Relaxed structures from a DFT study of N on O's site in a stack of amorphous Al2O3 between W(110) electrodes with 6.2 more O per nm²

They can include metastable forms and reference structures, such as a clean host or a free molecule. Learned potentials proposed many of the starting structures, and made any amorphous part.

A periodic cell (Al66NO112W80), relaxed in r2SCAN:
259
Lattice="10.3903 0 0 -0.9665 10.9352 0 0.2203 -0.4904 27.9733" pbc="T T T"
W 0.664 0.264 -0.001
W 0.181 5.731 0.005
W 5.222 6.962 0.042
W 5.059 9.61 0.013
W 3.169 2.235 0.128
W 0.551 2.861 0.059
W 5.68 4.169 0.087
W 2.678 7.65 0.076
W 8.974 10.071 2.139
W 4.628 0.484 2.204
W 1.981 1.174 2.232
W 9.675 1.885 2.185
W 7.058 2.531 2.216
W 4.363 3.235 2.237
W 1.704 3.94 2.192
W 9.438 4.621 2.168
W 6.793 5.264 2.195
W 1.468 6.666 2.198
W 9.224 7.343 2.173
W 6.561 8.004 2.155
W 1.238 9.392 2.179
W 6.298 10.723 2.159
W 4.128 5.96 2.256
W 3.892 8.694 2.258
W 0.745 0.156 4.433
W 8.493 0.835 4.433
W 0.507 2.895 4.446
W 8.233 3.583 4.447
W 0.256 5.628 4.429
W 8.002 6.307 4.423
W 0.012 8.373 4.425
W 7.753 9.043 4.405
W 5.093 9.723 4.441
W 5.819 1.519 4.459
W 3.165 2.191 4.463
W 5.594 4.252 4.471
W 2.926 4.938 4.46
W 5.349 6.978 4.463
W 2.668 7.681 4.464
W 2.429 10.407 4.479
W 9.208 7.34 6.625
W 6.531 8.011 6.637
W 6.308 10.774 6.641
W 4.624 0.505 6.741
W 9.689 1.884 6.694
W 7.06 2.56 6.685
W 4.366 3.226 6.704
W 1.688 3.915 6.669
W 9.449 4.614 6.698
W 6.796 5.275 6.749
W 4.121 5.973 6.711
W 1.47 6.642 6.662
W 3.862 8.708 6.71
W 1.244 9.412 6.722
W 8.964 10.102 6.675
W 1.962 1.177 6.751
W -0.052 8.326 8.787
W 7.823 9.098 8.773
W 5.267 9.743 8.791
W 8.452 1.007 8.902
W 5.759 1.553 8.916
W 3.151 2.221 8.853
W 5.613 4.164 8.891
W 2.84 4.884 8.854
W 0.158 5.712 8.899
W 7.992 6.451 8.894
W 5.341 7.125 8.899
W 2.573 7.683 8.939
W 0.734 0.192 9.043
W 0.503 2.874 9.01
W 8.229 3.662 9.007
W 2.388 10.312 9.125
O 4.446 5.25 10.145
N 9.3 9.499 10.121
O 6.791 0.436 10.249
O 1.808 6.042 10.174
O 2.142 3.464 10.294
O 4.228 1.187 10.435
O 10.014 1.391 10.43
O 10.076 4.216 10.357
O 6.761 6.648 10.43
O 2.039 -0.121 10.599
O 7.046 3.878 10.566
O 2.673 8.889 10.84
Al 4.388 8.385 10.998
Al 1.081 4.355 11.644
Al 6.917 -0.02 11.928
Al 4.279 5.335 11.877
Al 1.206 9.589 11.911
Al 8.779 9.621 11.877
O 8.613 -0.023 12.204
Al 4.049 1.077 12.225
Al 6.865 6.887 12.223
O 4.931 6.966 12.179
O 8.258 8.014 12.238
O 5.302 9.315 12.22
Al 9.77 1.525 12.313
Al 7.234 3.961 12.41
O 0.786 2.751 12.511
O 5.379 4.196 12.533
O 0.735 7.948 12.482
O 2.713 5.258 12.619
O 7.987 5.567 12.644
O 8.32 2.545 12.704
O 0.332 5.555 12.725
Al 9.47 6.771 12.792
O 5.736 0.869 12.925
O -0.295 10.321 12.851
O 2.407 10.504 12.937
O 3.49 2.508 13.152
Al 1.781 6.695 13.19
Al 4.999 8.233 13.669
O 3.226 8.028 13.825
Al 1.839 2.524 13.878
Al 4.918 3.388 14.09
O 6.437 7.254 14.093
O 9.851 1.171 14.194
O 6.776 3.636 14.297
Al 2.475 9.51 14.444
Al 8.364 2.124 14.491
O 9.307 7.317 14.528
Al 0.68 -0.125 14.71
Al 5.74 0.349 14.674
O 5.369 9.577 14.831
O 2.019 1.085 14.874
O 1.554 6.517 15.037
O 0.871 9.238 15.034
O 4.841 1.912 15.224
O 1.461 3.671 15.212
O 4.112 4.502 15.317
Al 7.722 7.332 15.291
O 7.16 1.156 15.438
O 8.946 3.466 15.523
Al 2.431 5.091 15.56
Al 0.285 7.673 15.589
O 3.284 10.565 15.608
Al 7.496 4.417 15.717
Al 3.326 1.095 16.067
Al 0.062 3.554 16.396
O 7.912 5.964 16.367
O 7.369 8.669 16.409
O -0.781 10.534 16.428
Al 5.673 9.136 16.539
Al 6.118 2.037 16.701
O 6.277 3.778 16.761
Al 4.615 4.264 17.134
O 4.491 8.016 17.134
O 0.192 5.108 17.238
O 9.799 7.78 17.159
O 2.839 5.225 17.307
Al 8.771 9.276 17.342
O 0.12 2.286 17.479
O 4.371 2.33 17.506
O 2.412 0.722 17.563
Al 0.505 0.696 17.927
O 5.368 10.219 17.924
Al 9.102 6.116 17.953
O 7.117 1.715 18.084
Al 3.776 6.743 18.125
O 5.19 5.61 18.199
O 2.419 8.268 18.385
O 8.254 10.531 18.455
Al 1.455 5.252 18.621
Al 3.886 9.344 18.601
O 8.209 4.569 18.679
Al 3.536 1.33 18.757
Al 7.646 0.236 18.924
O 7.834 6.95 19.101
Al 7.703 2.962 19.222
Al 6.634 5.395 19.267
O 0.217 6.423 19.298
Al 1.001 8.063 19.439
O 4.181 -0.113 19.604
O 2.907 6.058 19.573
O -0.05 9.381 19.627
O 0.961 1.086 19.743
O 6.086 3.61 19.75
O 0.914 4.078 19.83
O 4.565 8.264 19.912
O 3.319 2.576 19.961
O 8.474 1.648 20.075
Al 1.571 2.583 20.407
O 6.18 10.534 20.595
Al 0.881 -0.323 20.834
Al 3.35 7.216 20.813
Al -0.185 5.225 20.867
Al 7.864 7.152 20.884
Al 4.834 3.184 20.959
O 6.478 6.003 20.996
O 1.782 7.996 21.086
Al 5.508 9.026 21.281
Al 4.017 0.064 21.437
O 9.01 4.099 21.428
Al 8.327 0.652 21.487
O 9.458 6.812 21.537
O 3.934 4.541 21.789
O 9.808 -0.285 21.867
O 2.268 0.175 21.92
O 4.838 1.602 21.868
O 7.168 8.477 21.872
O 1.143 5.566 22.038
O 4.006 9.652 22.13
O 1.655 2.762 22.172
O 6.168 3.748 22.344
O 4.381 7.151 22.256
Al 5.395 5.536 22.387
Al 0.715 7.322 22.383
Al 2.322 4.384 22.515
Al 7.92 3.493 22.56
O 7.602 1.717 22.686
Al 8.481 9.154 23.115
O -0.107 8.677 23.2
Al 5.89 2.031 23.283
Al 1.524 1.331 23.394
Al 3.63 8.425 23.505
O 2.162 7.255 23.728
O 5.913 5.847 24.069
O 0.014 2.151 24.209
O 7.581 10.426 24.16
O 5.706 0.5 24.254
O 3.085 1.645 24.272
O 8.036 3.815 24.314
O 2.569 4.538 24.252
O 8.139 7.792 24.35
O 5.289 8.648 24.366
O 2.546 9.668 24.395
O 0.944 -0.069 24.456
O 5.279 3.136 24.637
O -0.104 5.342 24.668
Al 0.791 9.257 24.749
Al 5.945 10.278 24.832
Al 4.069 0.311 24.91
Al 9.714 3.627 24.934
Al 1.583 6.031 24.926
Al 6.502 7.324 24.909
Al 3.538 3.24 24.992
Al 9.76 0.575 25.098
Al 6.495 4.478 25.213
Al 9.21 6.708 25.374
O 0.405 7.601 25.572
O 7.657 5.841 25.867
O 8.671 1.578 26.182
O 5.129 4.885 26.547
O 6.877 -0.347 26.606
O 2.764 3.019 26.557
O 2.18 5.755 26.602
O 6.339 7.927 26.638
O 1.044 9.684 26.631
O 8.782 10.199 26.554
O 4.264 0.501 26.654
O 10.193 3.603 26.678
W 0.238 7.863 27.745
W 8.358 2.937 27.84
W 8.638 0.361 27.874
W 3.221 4.479 27.936
W 8.213 5.778 27.9
W 8.11 8.434 27.926
W 5.95 1.013 27.959
W 2.654 9.777 27.962

A periodic cell (Al66NO112W80), relaxed in r2SCAN:
259
Lattice="10.3903 0 0 -0.9665 10.9352 0 0.2203 -0.4904 27.9733" pbc="T T T"
W 0.632 0.216 0.007
W 0.157 5.69 0.013
W 5.194 6.922 0.041
W 5.034 9.572 0.015
W 3.134 2.182 0.134
W 0.518 2.818 0.059
W 5.65 4.128 0.091
W 2.655 7.604 0.084
W 8.94 10.018 2.15
W 4.593 0.43 2.21
W 1.947 1.123 2.235
W 9.644 1.83 2.199
W 7.026 2.478 2.217
W 4.333 3.184 2.24
W 1.669 3.889 2.19
W 9.404 4.565 2.179
W 6.763 5.208 2.191
W 1.429 6.615 2.205
W 9.188 7.287 2.182
W 6.532 7.953 2.158
W 1.196 9.34 2.188
W 6.265 10.669 2.16
W 4.095 5.911 2.262
W 3.855 8.643 2.259
W 8.454 0.777 4.436
W 0.225 5.569 4.435
W 7.961 6.255 4.438
W -0.023 8.313 4.446
W 7.713 8.98 4.424
W 5.065 9.655 4.434
W 0.703 0.089 4.459
W 5.787 1.456 4.455
W 3.124 2.147 4.458
W 0.473 2.834 4.457
W 8.195 3.52 4.457
W 5.56 4.188 4.469
W 2.881 4.89 4.464
W 5.309 6.915 4.451
W 2.624 7.632 4.47
W 2.387 10.357 4.478
W 4.57 0.453 6.671
W 1.926 1.118 6.749
W 9.655 1.795 6.699
W 7.016 2.478 6.709
W 4.33 3.165 6.703
W 1.659 3.861 6.691
W 9.406 4.536 6.714
W 6.738 5.224 6.725
W 4.074 5.928 6.683
W 1.398 6.6 6.705
W 9.147 7.263 6.663
W 6.498 7.951 6.684
W 3.797 8.642 6.684
W 1.175 9.333 6.744
W 8.917 10.052 6.709
W 6.272 10.712 6.652
W 7.639 8.851 8.836
W 5.083 9.773 8.757
W 0.649 0.133 8.916
W 3.131 2.157 8.881
W 8.259 3.571 8.885
W 5.603 4.192 8.859
W 2.833 4.901 8.857
W 0.11 5.724 8.916
W 7.904 6.226 8.927
W 5.094 7.029 8.93
W -0.153 8.363 8.876
W 8.363 0.802 8.995
W 5.733 1.566 9.006
W 0.494 2.807 8.978
W 2.527 7.667 8.978
W 2.524 10.382 9.026
O 4.466 5.313 10.145
N 6.697 10.11 10.06
O 2.17 3.47 10.229
O 1.751 5.99 10.226
O -0.302 4.168 10.318
O 7.162 4.512 10.306
O 6.828 7.301 10.276
O 10.041 1.345 10.43
O 3.996 1.087 10.513
O 6.97 1.51 10.55
O -0.209 9.677 10.64
O 2.465 9.017 10.765
Al 4.253 8.534 10.991
Al 1.113 4.431 11.58
Al 6.998 0.049 11.661
Al 4.351 5.391 11.887
Al 1.093 9.542 11.946
Al 8.837 9.835 11.908
O 5.023 7.01 12.141
Al 6.928 7.163 12.132
O 8.39 8.196 12.19
O 5.259 9.392 12.193
O 8.652 0.151 12.328
Al 4.082 1.104 12.292
Al 9.78 1.695 12.289
O 0.858 2.817 12.436
O 5.426 4.144 12.402
Al 7.275 4.152 12.417
O 7.994 5.774 12.496
O 2.787 5.309 12.628
O 0.769 7.939 12.591
O 8.401 2.783 12.725
O 0.353 5.575 12.718
Al 9.536 6.87 12.775
O 5.765 0.861 12.867
O 2.332 10.53 12.866
O -0.257 10.389 12.984
O 3.504 2.555 13.175
Al 1.825 6.69 13.233
Al 5.043 8.321 13.641
O 3.268 8.086 13.785
Al 1.819 2.558 13.874
O 6.525 7.4 14.032
Al 4.952 3.444 14.052
O 9.998 1.382 14.2
O 6.769 3.897 14.274
Al 2.495 9.568 14.407
Al 8.46 2.222 14.477
O 9.346 7.353 14.532
Al 5.842 0.395 14.598
Al 0.736 -0.033 14.751
O 5.429 9.625 14.84
O 2.088 1.149 14.901
O 1.603 6.555 15.063
O 0.932 9.289 15.093
O 4.941 1.972 15.184
O 1.449 3.726 15.193
O 4.128 4.534 15.307
Al 7.759 7.406 15.279
O 7.246 1.25 15.367
O 3.346 10.634 15.528
O 8.939 3.548 15.559
Al 2.45 5.108 15.569
Al 0.326 7.723 15.598
Al 7.496 4.506 15.747
Al 3.41 1.149 16.067
Al 0.076 3.602 16.395
O 7.916 6.048 16.385
O 7.392 8.715 16.425
O -0.783 10.592 16.428
Al 5.69 9.164 16.539
Al 6.176 2.073 16.648
O 6.295 3.811 16.771
Al 4.628 4.285 17.122
O 4.504 8.042 17.139
O 0.207 5.151 17.243
O -0.563 7.825 17.17
O 2.857 5.22 17.315
Al 8.795 9.317 17.35
O 2.446 0.721 17.55
O 0.167 2.332 17.476
O 4.388 2.317 17.461
Al 0.544 0.738 17.918
O 5.378 10.242 17.928
O 7.149 1.731 18.047
Al 9.115 6.16 17.959
Al 3.787 6.761 18.127
O 5.2 5.63 18.196
O 2.434 8.273 18.394
O 8.275 10.563 18.468
Al 1.464 5.265 18.628
Al 3.903 9.353 18.601
Al 3.562 1.331 18.745
O 8.217 4.59 18.676
Al 7.658 0.256 18.916
O 7.84 6.967 19.114
Al 7.706 2.978 19.201
Al 6.642 5.411 19.265
O 0.222 6.436 19.311
Al 1.009 8.073 19.441
O 4.194 -0.109 19.607
O 2.916 6.067 19.573
O -0.044 9.386 19.631
O 0.975 1.098 19.738
O 6.089 3.615 19.739
O 0.923 4.087 19.833
O 3.336 2.584 19.942
O 4.575 8.269 19.915
O 8.46 1.666 20.073
Al 1.589 2.592 20.401
O 6.188 10.541 20.589
Al 0.879 -0.312 20.827
Al 3.354 7.225 20.813
Al -0.184 5.224 20.871
Al 7.865 7.154 20.894
Al 4.842 3.185 20.955
O 6.479 6.004 21
O 1.785 7.999 21.094
Al 5.515 9.04 21.278
Al 4.016 0.061 21.437
O 9.016 4.097 21.439
Al 8.33 0.659 21.481
O 9.457 6.809 21.547
O 3.932 4.534 21.79
O 9.811 -0.276 21.868
O 2.267 0.17 21.92
O 4.834 1.6 21.866
O 7.168 8.481 21.878
O 1.144 5.562 22.045
O 4.009 9.65 22.134
O 1.661 2.755 22.17
O 6.165 3.743 22.339
O 4.373 7.142 22.261
Al 5.389 5.533 22.384
Al 0.716 7.318 22.386
Al 2.322 4.379 22.52
Al 7.915 3.485 22.557
O 7.595 1.709 22.686
Al 8.478 9.147 23.12
O -0.115 8.665 23.21
Al 5.884 2.023 23.282
Al 1.516 1.317 23.393
Al 3.624 8.413 23.505
O 2.156 7.243 23.739
O 5.906 5.836 24.069
O 0.004 2.133 24.211
O 7.574 10.414 24.16
O 5.698 0.493 24.259
O 3.076 1.63 24.276
O 8.023 3.796 24.316
O 2.562 4.524 24.26
O 8.128 7.777 24.355
O 5.282 8.637 24.37
O 2.537 9.653 24.397
O 0.939 -0.085 24.463
O 5.265 3.124 24.634
O -0.115 5.317 24.671
Al 0.782 9.236 24.757
Al 5.937 10.267 24.831
Al 4.059 0.295 24.91
Al 9.701 3.607 24.932
Al 1.569 6.014 24.932
Al 6.489 7.312 24.908
Al 3.525 3.223 25.002
Al 9.753 0.554 25.102
Al 6.482 4.464 25.209
Al 9.197 6.684 25.371
O 0.395 7.569 25.576
O 7.652 5.814 25.872
O 8.65 1.54 26.188
O 5.127 4.858 26.544
O 6.857 -0.384 26.609
O 2.736 2.98 26.565
O 2.147 5.71 26.615
O 6.315 7.884 26.644
O 1.017 9.65 26.635
O 8.759 10.162 26.555
O 4.238 0.463 26.659
O 10.161 3.568 26.681
W 8.336 2.896 27.846
W 0.212 7.821 27.755
W 8.608 0.318 27.874
W 3.186 4.429 27.95
W 8.193 5.734 27.907
W 8.089 8.396 27.93
W 5.926 0.971 27.966
W 2.627 9.733 27.963
